Relaxed structures from a DFT study of a free-standing 0.48 nm diameter [110] nanowire of RuSi (Pm-3m); 6 atoms per repeat

They can include metastable forms, forms that only their symmetry keeps from distorting, and reference structures, such as a clean host or a free molecule. Many lattices were held, and may come from another functional.

A wire (3 Ru and 3 Si atoms), relaxed in PBEsol:
6
Lattice="4.1235 0 0 0 15.6 0 0 -7.8 13.51" pbc="T F F"
Si 2.062 3.279 4.908
Ru 0 3.214 5.962
Ru 2.062 5.199 6.189
Si 0 5.149 7.336
Si 2.062 3.268 7.513
Ru 0 3.292 8.622

A wire (3 Ru and 3 Si atoms), relaxed in r2SCAN:
6
Lattice="4.1235 0 0 0 15.6 0 0 -7.8 13.51" pbc="T F F"
Si 2.062 3.296 4.905
Ru 0 3.197 5.949
Ru 2.062 5.206 6.194
Si 0 5.131 7.33
Si 2.062 3.256 7.504
Ru 0 3.315 8.647
